Relaxed structures from a DFT study of Ti on Ge's site in GeO2 (P42/mnm)

They can include metastable forms and reference structures, such as a clean host or a free molecule. Learned potentials proposed many of the starting structures, and made any amorphous part.

A periodic cell (47 Ge, 96 O and 1 Ti atoms, charge -1, net moment 1 μB), relaxed in HSE06:
144
Lattice="0 8.8233 8.6103 8.8233 0 -8.6103 0 8.8233 -8.6103" pbc="T T T"
O 7.468 7.475 -14.352
O 7.987 5.294 -12.935
Ge 6.623 6.617 -12.917
O 5.267 7.969 -12.911
O 7.971 9.675 -12.91
Ge 6.617 11.029 -12.907
Ge 8.806 4.394 -11.496
O 7.473 7.472 -11.478
Ge 4.408 8.82 -11.479
O 5.763 10.175 -11.475
O 7.472 11.883 -11.475
O 7.963 5.256 -10.045
Ge 6.623 6.609 -10.045
O 5.266 7.968 -10.045
O 3.557 9.678 -10.045
O 7.97 9.677 -10.045
Ge 6.617 11.029 -10.045
O 5.265 12.381 -10.045
O 7.969 14.09 -10.045
Ge 4.398 4.425 -8.611
Ge 8.806 4.394 -8.595
O 5.763 5.772 -8.606
O 3.062 7.474 -8.604
O 7.473 7.472 -8.612
Ge 0.013 8.81 -8.611
Ge 4.408 8.82 -8.612
O 1.36 10.174 -8.606
O 5.763 10.175 -8.616
O 7.472 11.883 -8.616
O 7.472 16.287 -8.606
O 7.502 3.09 -8.501
O 7.982 0.841 -7.168
Ge 6.617 2.206 -7.16
O 5.252 3.571 -7.168
O 3.551 5.272 -7.174
O 7.987 5.294 -7.156
Ge 2.206 6.618 -7.174
Ge 6.623 6.617 -7.173
O 0.86 7.963 -7.174
O 5.267 7.969 -7.179
O 3.557 9.678 -7.179
O 7.971 9.675 -7.181
Ge 2.206 11.034 -7.174
Ge 6.617 11.029 -7.184
O 5.264 12.383 -7.181
O 7.968 14.09 -7.179
Ge 6.612 15.441 -7.174
O 5.763 10.175 -5.765
O 7.472 11.884 -5.765
O 5.763 1.351 -5.715
O 3.064 3.057 -5.741
O 7.472 3.06 -5.715
Ge 4.412 4.411 -5.742
O 1.354 5.766 -5.743
O 5.767 5.76 -5.741
O 3.057 7.469 -5.743
O 7.468 7.475 -5.739
Ge -0.001 8.824 -5.742
Ge 4.411 8.823 -5.746
O 1.348 10.178 -5.741
O 3.064 11.88 -5.739
Ge 4.412 13.234 -5.739
O 5.767 14.583 -5.739
O 3.557 0.855 -4.301
Ge 2.206 2.211 -4.307
O 0.882 3.576 -4.324
O 5.264 3.56 -4.299
O 3.558 5.265 -4.307
O 7.968 5.266 -4.301
Ge 2.206 6.618 -4.302
Ge 6.612 6.618 -4.307
O 5.248 7.941 -4.324
O 0.854 7.97 -4.307
O 3.529 9.659 -4.324
O 7.982 9.664 -4.313
Ge 2.206 11.024 -4.307
Ge 6.617 11.029 -4.32
O 0.855 12.38 -4.301
O 5.252 12.394 -4.313
O 3.551 14.095 -4.306
O 5.733 10.145 -2.98
O 7.502 11.913 -2.98
O 3.06 3.062 -2.868
Ge 4.411 4.413 -2.87
O 1.35 5.762 -2.869
O 5.761 5.763 -2.868
O 3.061 7.473 -2.869
O 7.472 7.463 -2.875
Ge 0.001 8.822 -2.87
Ge 4.429 8.841 -2.886
O 1.351 10.173 -2.868
O 3.052 11.884 -2.875
Ge 0.003 13.238 -2.868
Ge 4.398 13.248 -2.869
O 1.35 14.585 -2.876
O 5.763 14.595 -2.875
O 3.062 16.297 -2.876
Ge 2.197 2.211 -1.435
O 0.844 3.551 -1.435
O 3.558 5.265 -1.435
Ge 2.206 6.618 -1.435
Ge 6.612 6.626 -1.435
O 0.853 7.97 -1.435
O 5.272 7.979 -1.435
O 8.024 9.622 -1.435
O 3.567 9.684 -1.435
Ge 2.215 11.024 -1.435
Ti 6.617 11.029 -1.435
O 0.855 12.38 -1.435
O 5.21 12.436 -1.435
O 3.529 14.118 -1.435
Ge 2.206 15.441 -1.435
O 0.883 16.764 -1.435
O 3.06 3.062 -0.002
Ge 4.411 4.413 0
O 1.35 5.762 -0.001
O 5.761 5.763 -0.002
O 3.061 7.473 -0.001
Ge 0.001 8.822 0
Ge 4.429 8.841 0.016
O 1.351 10.173 -0.002
O 3.052 11.884 0.004
Ge 0.003 13.238 -0.002
O 1.35 14.585 0.006
O 5.733 10.145 0.11
O 3.558 5.265 1.436
Ge 2.206 6.617 1.432
O 0.854 7.97 1.436
Ge 2.206 11.024 1.437
O 0.855 12.38 1.431
O 0.882 3.576 1.454
O 5.248 7.941 1.454
O 3.529 9.659 1.454
Ge 0.001 4.412 2.876
O 1.354 5.766 2.873
O 3.057 7.469 2.873
Ge -0.001 8.824 2.872
Ge 4.411 8.823 2.876
O 1.348 10.178 2.871
Ge 0.001 13.236 2.864
Ge 2.206 6.618 4.304
O 0.86 7.963 4.304
Ge 0.013 8.81 5.741
O 1.36 10.174 5.736

The perfect supercell (48 Ge and 96 O atoms), relaxed in HSE06:
144
Lattice="0 8.8233 8.6103 8.8233 0 -8.6103 0 8.8233 -8.6103" pbc="T T T"
O 7.471 7.471 -14.351
O 7.97 5.265 -12.915
Ge 6.617 6.617 -12.915
O 5.265 7.97 -12.915
O 7.97 9.677 -12.915
O 7.471 7.471 -11.48
Ge 4.412 8.823 -11.48
O 5.764 10.175 -11.48
O 7.471 11.883 -11.48
O 7.97 5.265 -10.045
Ge 6.617 6.617 -10.045
O 5.265 7.97 -10.045
O 3.558 9.677 -10.045
O 7.97 9.677 -10.045
Ge 6.617 11.029 -10.045
O 5.265 12.381 -10.045
O 7.97 14.089 -10.045
O 7.471 3.06 -8.61
Ge 4.412 4.412 -8.61
O 5.764 5.764 -8.61
O 3.06 7.471 -8.61
O 7.471 7.471 -8.61
Ge 4.412 8.823 -8.61
O 5.764 10.175 -8.61
O 7.471 11.883 -8.61
O 7.97 0.854 -7.175
Ge 6.617 2.206 -7.175
O 5.265 3.558 -7.175
O 3.558 5.265 -7.175
O 7.97 5.265 -7.175
Ge 2.206 6.617 -7.175
Ge 6.617 6.617 -7.175
O 0.854 7.97 -7.175
O 5.265 7.97 -7.175
O 3.558 9.677 -7.175
O 7.97 9.677 -7.175
Ge 2.206 11.029 -7.175
Ge 6.617 11.029 -7.175
O 5.265 12.381 -7.175
O 7.97 14.089 -7.175
Ge 6.617 15.441 -7.175
O 5.764 1.352 -5.74
O 3.06 3.06 -5.74
O 7.471 3.06 -5.74
Ge 4.412 4.412 -5.74
O 1.352 5.764 -5.74
O 5.764 5.764 -5.74
O 3.06 7.471 -5.74
O 7.471 7.471 -5.74
Ge 0 8.823 -5.74
Ge 4.412 8.823 -5.74
O 1.352 10.175 -5.74
O 5.764 10.175 -5.74
O 3.06 11.883 -5.74
O 7.471 11.883 -5.74
Ge 4.412 13.235 -5.74
O 5.764 14.587 -5.74
O 3.558 0.854 -4.305
Ge 2.206 2.206 -4.305
Ge 6.617 2.206 -4.305
O 0.854 3.558 -4.305
O 5.265 3.558 -4.305
O 3.558 5.265 -4.305
O 7.97 5.265 -4.305
Ge 2.206 6.617 -4.305
Ge 6.617 6.617 -4.305
O 0.854 7.97 -4.305
O 5.265 7.97 -4.305
O 3.558 9.677 -4.305
O 7.97 9.677 -4.305
Ge 2.206 11.029 -4.305
Ge 6.617 11.029 -4.305
O 0.854 12.381 -4.305
O 5.265 12.381 -4.305
O 3.558 14.089 -4.305
O 3.06 3.06 -2.87
Ge 0 4.412 -2.87
Ge 4.412 4.412 -2.87
O 1.352 5.764 -2.87
O 5.764 5.764 -2.87
O 3.06 7.471 -2.87
O 7.471 7.471 -2.87
Ge 0 8.823 -2.87
Ge 4.412 8.823 -2.87
O 1.352 10.175 -2.87
O 5.764 10.175 -2.87
O 3.06 11.883 -2.87
O 7.471 11.883 -2.87
Ge 0 13.235 -2.87
Ge 4.412 13.235 -2.87
O 1.352 14.587 -2.87
O 5.764 14.587 -2.87
O 3.06 16.294 -2.87
Ge 2.206 2.206 -1.435
O 0.854 3.558 -1.435
O 3.558 5.265 -1.435
Ge 2.206 6.617 -1.435
Ge 6.617 6.617 -1.435
O 0.854 7.97 -1.435
O 5.265 7.97 -1.435
O 3.558 9.677 -1.435
O 7.97 9.677 -1.435
Ge 2.206 11.029 -1.435
Ge 6.617 11.029 -1.435
O 0.854 12.381 -1.435
O 5.265 12.381 -1.435
O 3.558 14.089 -1.435
Ge 2.206 15.441 -1.435
O 0.854 16.793 -1.435
Ge 0 0 0
O 1.352 1.352 0
O 3.06 3.06 0
Ge 0 4.412 0
Ge 4.412 4.412 0
O 1.352 5.764 0
O 5.764 5.764 0
O 3.06 7.471 0
O 7.471 7.471 0
Ge 0 8.823 0
Ge 4.412 8.823 0
O 1.352 10.175 0
O 5.764 10.175 0
O 3.06 11.883 0
Ge 0 13.235 0
O 1.352 14.587 0
O 0.854 3.558 1.435
O 3.558 5.265 1.435
Ge 2.206 6.617 1.435
O 0.854 7.97 1.435
O 5.265 7.97 1.435
O 3.558 9.677 1.435
Ge 2.206 11.029 1.435
O 0.854 12.381 1.435
Ge 0 4.412 2.87
O 1.352 5.764 2.87
O 3.06 7.471 2.87
Ge 0 8.823 2.87
Ge 4.412 8.823 2.87
O 1.352 10.175 2.87
Ge 0 13.235 2.87
Ge 2.206 6.617 4.305
O 0.854 7.97 4.305
Ge 0 8.823 5.74
O 1.352 10.175 5.74

A periodic cell (47 Ge, 96 O and 1 Ti atoms), relaxed in HSE06:
144
Lattice="0 8.8233 8.6103 8.8233 0 -8.6103 0 8.8233 -8.6103" pbc="T T T"
O 7.47 7.47 -14.35
Ge 8.816 8.816 -14.342
O 7.97 5.265 -12.915
Ge 6.618 6.617 -12.912
O 5.266 7.969 -12.915
O 7.958 9.669 -12.909
O 7.47 7.47 -11.478
Ge 4.409 8.826 -11.482
Ge 8.822 8.822 -11.477
O 5.761 10.178 -11.479
O 7.474 11.881 -11.482
O 5.277 12.389 -10.052
O 7.968 5.267 -10.049
Ge 6.618 6.617 -10.045
O 5.267 7.968 -10.049
O 3.559 9.676 -10.044
O 7.969 9.677 -10.044
Ge 6.618 11.03 -10.046
O 7.97 14.089 -10.046
O 7.471 3.06 -8.611
Ge 4.414 4.414 -8.61
Ge 8.81 4.425 -8.612
O 5.763 5.763 -8.615
O 3.06 7.471 -8.611
O 7.472 7.472 -8.615
Ge 4.425 8.81 -8.612
Ge 8.821 8.821 -8.61
O 5.764 10.175 -8.611
O 7.47 11.884 -8.609
O 7.974 0.855 -7.175
Ge 6.619 2.205 -7.175
O 5.267 3.559 -7.175
O 3.559 5.267 -7.175
O 7.953 5.282 -7.175
Ge 2.205 6.619 -7.175
Ge 6.618 6.617 -7.175
O 0.855 7.974 -7.175
O 5.282 7.953 -7.175
O 3.587 9.648 -7.175
O 7.968 9.676 -7.175
Ti 2.206 11.029 -7.175
Ge 6.616 11.03 -7.175
O 5.261 12.38 -7.175
O 7.968 14.09 -7.175
Ge 6.618 15.441 -7.175
O 5.765 1.351 -5.741
O 3.06 3.06 -5.744
O 7.471 3.06 -5.739
Ge 4.414 4.414 -5.741
Ge 8.81 4.425 -5.738
O 1.351 5.765 -5.741
O 5.763 5.763 -5.736
O 3.06 7.471 -5.739
O 7.472 7.472 -5.736
Ge 4.425 8.81 -5.738
Ge 8.821 8.821 -5.741
O 1.337 10.16 -5.696
O 5.764 10.175 -5.739
O 3.075 11.898 -5.696
O 7.47 11.884 -5.741
Ge 4.419 13.242 -5.732
O 5.765 14.589 -5.74
Ge 6.617 2.204 -4.304
O 5.266 3.557 -4.307
O 3.558 5.266 -4.307
O 7.968 5.267 -4.302
Ge 2.205 6.617 -4.304
Ge 6.618 6.617 -4.305
O 0.846 7.958 -4.298
O 5.267 7.968 -4.302
O 3.559 9.676 -4.306
O 7.969 9.677 -4.307
Ge 2.206 11.029 -4.284
Ge 6.618 11.03 -4.304
O 0.853 12.382 -4.306
O 5.277 12.389 -4.298
O 3.566 14.1 -4.298
O 3.06 3.06 -2.883
Ge 0.003 4.409 -2.871
Ge 4.413 4.413 -2.874
O 1.354 5.761 -2.869
O 5.765 5.765 -2.872
O 3.057 7.474 -2.871
O 7.47 7.47 -2.872
Ge 4.409 8.826 -2.869
Ge 8.822 8.822 -2.874
O 1.351 10.175 -2.857
O 5.761 10.178 -2.871
O 3.06 11.884 -2.857
O 7.474 11.881 -2.869
Ge 0.003 13.232 -2.869
Ge 4.413 13.236 -2.866
O 1.354 14.584 -2.871
O 5.765 14.588 -2.868
O 3.057 16.298 -2.869
Ge 2.206 2.206 -1.457
O 0.853 3.559 -1.434
O 3.566 5.277 -1.442
Ge 2.207 6.618 -1.436
Ge 6.618 6.617 -1.438
O 0.854 7.969 -1.433
O 5.266 7.969 -1.436
O 3.558 9.677 -1.432
O 7.958 9.669 -1.442
Ge 2.206 11.029 -1.426
Ge 6.617 11.028 -1.436
O 0.854 12.381 -1.432
O 5.266 12.381 -1.433
O 3.558 14.089 -1.433
Ge 2.205 15.44 -1.436
O 0.846 16.782 -1.442
O 1.337 1.337 -0.044
O 3.075 3.075 -0.044
Ge 4.419 4.418 -0.009
O 1.352 5.764 -0.001
O 5.765 5.765 0
O 3.061 7.47 0.001
O 7.47 7.47 0
Ge 4.413 8.822 0.001
Ge 8.817 8.816 -0.009
O 1.352 10.175 0.004
O 5.765 10.174 0.001
O 3.06 11.883 0.004
Ge -0.001 13.236 0.001
O 1.351 14.588 0.001
O 0.824 3.587 1.435
O 3.557 5.261 1.435
Ge 2.207 6.616 1.435
O 0.853 7.968 1.435
O 5.267 7.968 1.435
O 3.559 9.676 1.435
Ge 2.206 11.029 1.435
O 0.853 12.382 1.435
O 1.352 5.764 2.871
O 3.061 7.47 2.869
Ge 4.413 8.822 2.87
O 1.352 10.175 2.866
Ge -0.001 13.236 2.87
Ge 2.207 6.618 4.306
O 0.854 7.969 4.303
O 3.558 9.677 4.302
Ge 2.206 11.029 4.296
O 0.854 12.381 4.302
O 1.351 10.175 5.727

A periodic cell (47 Ge, 96 O and 1 Ti atoms), relaxed in HSE06:
144
Lattice="0 8.8233 8.6103 8.8233 0 -8.6103 0 8.8233 -8.6103" pbc="T T T"
O 7.469 7.474 -14.352
Ge 8.821 8.825 -14.35
O 7.977 5.276 -12.923
Ge 6.619 6.618 -12.917
O 5.266 7.968 -12.915
O 7.97 9.676 -12.913
Ge 6.618 11.029 -12.907
O 7.472 7.47 -11.48
Ge 4.41 8.821 -11.48
O 5.763 10.174 -11.478
O 7.472 11.883 -11.478
O 7.968 5.26 -10.046
Ge 6.618 6.616 -10.046
O 5.265 7.967 -10.046
O 3.556 9.676 -10.046
O 7.971 9.675 -10.046
Ge 6.618 11.029 -10.046
O 5.265 12.382 -10.046
O 7.971 14.09 -10.046
O 7.487 3.074 -8.567
Ge 4.398 4.425 -8.609
O 5.764 5.764 -8.61
O 3.061 7.472 -8.607
O 7.472 7.47 -8.612
Ge 0.014 8.809 -8.609
Ge 4.41 8.821 -8.612
O 5.763 10.174 -8.615
O 7.472 11.883 -8.615
O 7.971 0.852 -7.177
Ge 6.618 2.205 -7.154
O 5.265 3.558 -7.177
O 3.557 5.266 -7.173
O 7.977 5.276 -7.169
Ge 2.206 6.617 -7.176
Ge 6.619 6.618 -7.175
O 0.856 7.968 -7.173
O 5.266 7.968 -7.178
O 3.557 9.677 -7.178
O 7.97 9.676 -7.179
Ge 2.207 11.03 -7.175
Ge 6.618 11.029 -7.185
O 5.265 12.381 -7.179
O 7.969 14.089 -7.178
Ge 6.616 15.44 -7.175
O 5.763 10.174 -5.754
O 7.472 11.883 -5.754
O 5.763 1.351 -5.728
O 3.063 3.057 -5.742
O 7.472 3.06 -5.728
Ge 4.414 4.409 -5.74
O 1.353 5.764 -5.743
O 5.766 5.76 -5.742
O 3.059 7.47 -5.743
O 7.469 7.474 -5.74
Ge 4.41 8.821 -5.745
Ge 8.821 8.825 -5.742
O 1.349 10.177 -5.742
O 3.063 11.88 -5.74
Ge 4.414 13.232 -5.742
O 5.766 14.584 -5.74
O 3.557 0.854 -4.304
Ge 2.207 2.207 -4.307
O 0.865 3.565 -4.313
O 5.265 3.558 -4.303
O 3.558 5.265 -4.307
O 7.969 5.266 -4.304
Ge 2.206 6.617 -4.309
Ge 6.616 6.616 -4.307
O 0.854 7.969 -4.307
O 5.258 7.958 -4.313
O 3.547 9.669 -4.313
O 7.971 9.676 -4.305
Ge 2.205 11.027 -4.307
Ge 6.618 11.029 -4.328
O 0.855 12.38 -4.304
O 5.265 12.382 -4.305
O 3.557 14.09 -4.309
O 3.059 3.06 -2.87
Ge 0.007 4.418 -2.879
Ge 4.411 4.412 -2.87
O 1.354 5.765 -2.871
O 5.763 5.764 -2.87
O 3.058 7.469 -2.871
O 7.472 7.47 -2.872
Ge 0.001 8.822 -2.87
Ge 4.405 8.816 -2.879
O 1.353 10.174 -2.87
O 5.749 10.159 -2.915
O 3.06 11.883 -2.872
O 7.487 11.898 -2.915
Ge 0.002 13.236 -2.87
Ge 4.398 13.248 -2.873
O 1.352 14.586 -2.875
O 5.764 14.587 -2.872
O 3.061 16.295 -2.875
Ge 2.205 2.206 -1.436
O 0.849 3.556 -1.436
O 3.557 5.266 -1.436
Ge 2.206 6.617 -1.436
Ge 6.617 6.618 -1.436
O 0.856 7.968 -1.436
O 5.267 7.974 -1.436
O 7.999 9.647 -1.436
O 3.563 9.678 -1.436
Ge 2.207 11.028 -1.436
Ti 6.618 11.029 -1.436
O 0.856 12.382 -1.436
O 5.236 12.41 -1.436
O 3.542 14.105 -1.436
Ge 2.206 15.44 -1.436
O 0.87 16.776 -1.436
O 1.353 1.351 0
O 3.059 3.06 -0.002
Ge 0.007 4.418 0.008
Ge 4.411 4.412 -0.001
O 1.354 5.765 0
O 5.763 5.764 -0.002
O 3.058 7.469 0
O 7.472 7.47 0
Ge 0.001 8.822 -0.001
Ge 4.405 8.816 0.008
O 1.353 10.174 -0.002
O 5.748 10.16 0.043
O 3.06 11.883 0
Ge 0.002 13.236 -0.002
O 1.352 14.586 0.003
O 0.865 3.565 1.441
O 3.558 5.265 1.435
Ge 2.206 6.617 1.438
O 0.854 7.969 1.435
O 5.258 7.958 1.441
O 3.547 9.669 1.441
Ge 2.205 11.027 1.435
O 0.855 12.38 1.433
Ge 0.002 4.413 2.873
O 1.353 5.764 2.871
O 3.059 7.47 2.871
Ge 4.41 8.821 2.873
O 1.349 10.177 2.87
Ge 0.002 13.236 2.866
Ge 2.206 6.617 4.304
O 0.855 7.968 4.301
Ge 0.014 8.809 5.737
O 1.353 10.175 5.739

The perfect supercell (48 Ge and 96 O atoms), relaxed in DD-r2SCAN:
144
Lattice="0 8.8233 8.6103 8.8233 0 -8.6103 0 8.8233 -8.6103" pbc="T T T"
O 7.47 7.47 -14.351
O 7.971 5.264 -12.915
Ge 6.617 6.617 -12.915
O 5.264 7.971 -12.915
O 7.971 9.676 -12.915
O 7.47 7.47 -11.48
Ge 4.412 8.823 -11.48
O 5.765 10.177 -11.48
O 7.47 11.882 -11.48
O 7.971 5.264 -10.045
Ge 6.617 6.617 -10.045
O 5.264 7.971 -10.045
O 3.559 9.676 -10.045
O 7.971 9.676 -10.045
Ge 6.617 11.029 -10.045
O 5.264 12.382 -10.045
O 7.971 14.088 -10.045
O 7.47 3.058 -8.61
Ge 4.412 4.412 -8.61
O 5.765 5.765 -8.61
O 3.058 7.47 -8.61
O 7.47 7.47 -8.61
Ge 4.412 8.823 -8.61
O 5.765 10.177 -8.61
O 7.47 11.882 -8.61
O 7.971 0.853 -7.175
Ge 6.617 2.206 -7.175
O 5.264 3.559 -7.175
O 3.559 5.264 -7.175
O 7.971 5.264 -7.175
Ge 2.206 6.617 -7.175
Ge 6.617 6.617 -7.175
O 0.853 7.971 -7.175
O 5.264 7.971 -7.175
O 3.559 9.676 -7.175
O 7.971 9.676 -7.175
Ge 2.206 11.029 -7.175
Ge 6.617 11.029 -7.175
O 5.264 12.382 -7.175
O 7.971 14.088 -7.175
Ge 6.617 15.441 -7.175
O 5.765 1.353 -5.74
O 3.058 3.058 -5.74
O 7.47 3.058 -5.74
Ge 4.412 4.412 -5.74
O 1.353 5.765 -5.74
O 5.765 5.765 -5.74
O 3.058 7.47 -5.74
O 7.47 7.47 -5.74
Ge 0 8.823 -5.74
Ge 4.412 8.823 -5.74
O 1.353 10.177 -5.74
O 5.765 10.177 -5.74
O 3.058 11.882 -5.74
O 7.47 11.882 -5.74
Ge 4.412 13.235 -5.74
O 5.765 14.588 -5.74
O 3.559 0.853 -4.305
Ge 2.206 2.206 -4.305
Ge 6.617 2.206 -4.305
O 0.853 3.559 -4.305
O 5.264 3.559 -4.305
O 3.559 5.264 -4.305
O 7.971 5.264 -4.305
Ge 2.206 6.617 -4.305
Ge 6.617 6.617 -4.305
O 0.853 7.971 -4.305
O 5.264 7.971 -4.305
O 3.559 9.676 -4.305
O 7.971 9.676 -4.305
Ge 2.206 11.029 -4.305
Ge 6.617 11.029 -4.305
O 0.853 12.382 -4.305
O 5.264 12.382 -4.305
O 3.559 14.088 -4.305
O 3.058 3.058 -2.87
Ge 0 4.412 -2.87
Ge 4.412 4.412 -2.87
O 1.353 5.765 -2.87
O 5.765 5.765 -2.87
O 3.058 7.47 -2.87
O 7.47 7.47 -2.87
Ge 0 8.823 -2.87
Ge 4.412 8.823 -2.87
O 1.353 10.177 -2.87
O 5.765 10.177 -2.87
O 3.058 11.882 -2.87
O 7.47 11.882 -2.87
Ge 0 13.235 -2.87
Ge 4.412 13.235 -2.87
O 1.353 14.588 -2.87
O 5.765 14.588 -2.87
O 3.058 16.293 -2.87
Ge 2.206 2.206 -1.435
O 0.853 3.559 -1.435
O 3.559 5.264 -1.435
Ge 2.206 6.617 -1.435
Ge 6.617 6.617 -1.435
O 0.853 7.971 -1.435
O 5.264 7.971 -1.435
O 3.559 9.676 -1.435
O 7.971 9.676 -1.435
Ge 2.206 11.029 -1.435
Ge 6.617 11.029 -1.435
O 0.853 12.382 -1.435
O 5.264 12.382 -1.435
O 3.559 14.088 -1.435
Ge 2.206 15.441 -1.435
O 0.853 16.794 -1.435
Ge 0 0 0
O 1.353 1.353 0
O 3.058 3.058 0
Ge 0 4.412 0
Ge 4.412 4.412 0
O 1.353 5.765 0
O 5.765 5.765 0
O 3.058 7.47 0
O 7.47 7.47 0
Ge 0 8.823 0
Ge 4.412 8.823 0
O 1.353 10.177 0
O 5.765 10.177 0
O 3.058 11.882 0
Ge 0 13.235 0
O 1.353 14.588 0
O 0.853 3.559 1.435
O 3.559 5.264 1.435
Ge 2.206 6.617 1.435
O 0.853 7.971 1.435
O 5.264 7.971 1.435
O 3.559 9.676 1.435
Ge 2.206 11.029 1.435
O 0.853 12.382 1.435
Ge 0 4.412 2.87
O 1.353 5.765 2.87
O 3.058 7.47 2.87
Ge 0 8.823 2.87
Ge 4.412 8.823 2.87
O 1.353 10.177 2.87
Ge 0 13.235 2.87
Ge 2.206 6.617 4.305
O 0.853 7.971 4.305
Ge 0 8.823 5.74
O 1.353 10.177 5.74

The perfect supercell (48 Ge and 96 O atoms), relaxed in HISS:
144
Lattice="0 8.8233 8.6103 8.8233 0 -8.6103 0 8.8233 -8.6103" pbc="T T T"
O 7.469 7.469 -14.351
O 7.972 5.263 -12.915
Ge 6.617 6.617 -12.915
O 5.263 7.972 -12.915
O 7.972 9.675 -12.915
O 7.469 7.469 -11.48
Ge 4.412 8.823 -11.48
O 5.766 10.177 -11.48
O 7.469 11.881 -11.48
O 7.972 5.263 -10.045
Ge 6.617 6.617 -10.045
O 5.263 7.972 -10.045
O 3.56 9.675 -10.045
O 7.972 9.675 -10.045
Ge 6.617 11.029 -10.045
O 5.263 12.383 -10.045
O 7.972 14.087 -10.045
O 7.469 3.058 -8.61
Ge 4.412 4.412 -8.61
O 5.766 5.766 -8.61
O 3.058 7.469 -8.61
O 7.469 7.469 -8.61
Ge 4.412 8.823 -8.61
O 5.766 10.177 -8.61
O 7.469 11.881 -8.61
O 7.972 0.852 -7.175
Ge 6.617 2.206 -7.175
O 5.263 3.56 -7.175
O 3.56 5.263 -7.175
O 7.972 5.263 -7.175
Ge 2.206 6.617 -7.175
Ge 6.617 6.617 -7.175
O 0.852 7.972 -7.175
O 5.263 7.972 -7.175
O 3.56 9.675 -7.175
O 7.972 9.675 -7.175
Ge 2.206 11.029 -7.175
Ge 6.617 11.029 -7.175
O 5.263 12.383 -7.175
O 7.972 14.087 -7.175
Ge 6.617 15.441 -7.175
O 5.766 1.354 -5.74
O 3.058 3.058 -5.74
O 7.469 3.058 -5.74
Ge 4.412 4.412 -5.74
O 1.354 5.766 -5.74
O 5.766 5.766 -5.74
O 3.058 7.469 -5.74
O 7.469 7.469 -5.74
Ge 0 8.823 -5.74
Ge 4.412 8.823 -5.74
O 1.354 10.177 -5.74
O 5.766 10.177 -5.74
O 3.058 11.881 -5.74
O 7.469 11.881 -5.74
Ge 4.412 13.235 -5.74
O 5.766 14.589 -5.74
O 3.56 0.852 -4.305
Ge 2.206 2.206 -4.305
Ge 6.617 2.206 -4.305
O 0.852 3.56 -4.305
O 5.263 3.56 -4.305
O 3.56 5.263 -4.305
O 7.972 5.263 -4.305
Ge 2.206 6.617 -4.305
Ge 6.617 6.617 -4.305
O 0.852 7.972 -4.305
O 5.263 7.972 -4.305
O 3.56 9.675 -4.305
O 7.972 9.675 -4.305
Ge 2.206 11.029 -4.305
Ge 6.617 11.029 -4.305
O 0.852 12.383 -4.305
O 5.263 12.383 -4.305
O 3.56 14.087 -4.305
O 3.058 3.058 -2.87
Ge 0 4.412 -2.87
Ge 4.412 4.412 -2.87
O 1.354 5.766 -2.87
O 5.766 5.766 -2.87
O 3.058 7.469 -2.87
O 7.469 7.469 -2.87
Ge 0 8.823 -2.87
Ge 4.412 8.823 -2.87
O 1.354 10.177 -2.87
O 5.766 10.177 -2.87
O 3.058 11.881 -2.87
O 7.469 11.881 -2.87
Ge 0 13.235 -2.87
Ge 4.412 13.235 -2.87
O 1.354 14.589 -2.87
O 5.766 14.589 -2.87
O 3.058 16.293 -2.87
Ge 2.206 2.206 -1.435
O 0.852 3.56 -1.435
O 3.56 5.263 -1.435
Ge 2.206 6.617 -1.435
Ge 6.617 6.617 -1.435
O 0.852 7.972 -1.435
O 5.263 7.972 -1.435
O 3.56 9.675 -1.435
O 7.972 9.675 -1.435
Ge 2.206 11.029 -1.435
Ge 6.617 11.029 -1.435
O 0.852 12.383 -1.435
O 5.263 12.383 -1.435
O 3.56 14.087 -1.435
Ge 2.206 15.441 -1.435
O 0.852 16.795 -1.435
Ge 0 0 0
O 1.354 1.354 0
O 3.058 3.058 0
Ge 0 4.412 0
Ge 4.412 4.412 0
O 1.354 5.766 0
O 5.766 5.766 0
O 3.058 7.469 0
O 7.469 7.469 0
Ge 0 8.823 0
Ge 4.412 8.823 0
O 1.354 10.177 0
O 5.766 10.177 0
O 3.058 11.881 0
Ge 0 13.235 0
O 1.354 14.589 0
O 0.852 3.56 1.435
O 3.56 5.263 1.435
Ge 2.206 6.617 1.435
O 0.852 7.972 1.435
O 5.263 7.972 1.435
O 3.56 9.675 1.435
Ge 2.206 11.029 1.435
O 0.852 12.383 1.435
Ge 0 4.412 2.87
O 1.354 5.766 2.87
O 3.058 7.469 2.87
Ge 0 8.823 2.87
Ge 4.412 8.823 2.87
O 1.354 10.177 2.87
Ge 0 13.235 2.87
Ge 2.206 6.617 4.305
O 0.852 7.972 4.305
Ge 0 8.823 5.74
O 1.354 10.177 5.74
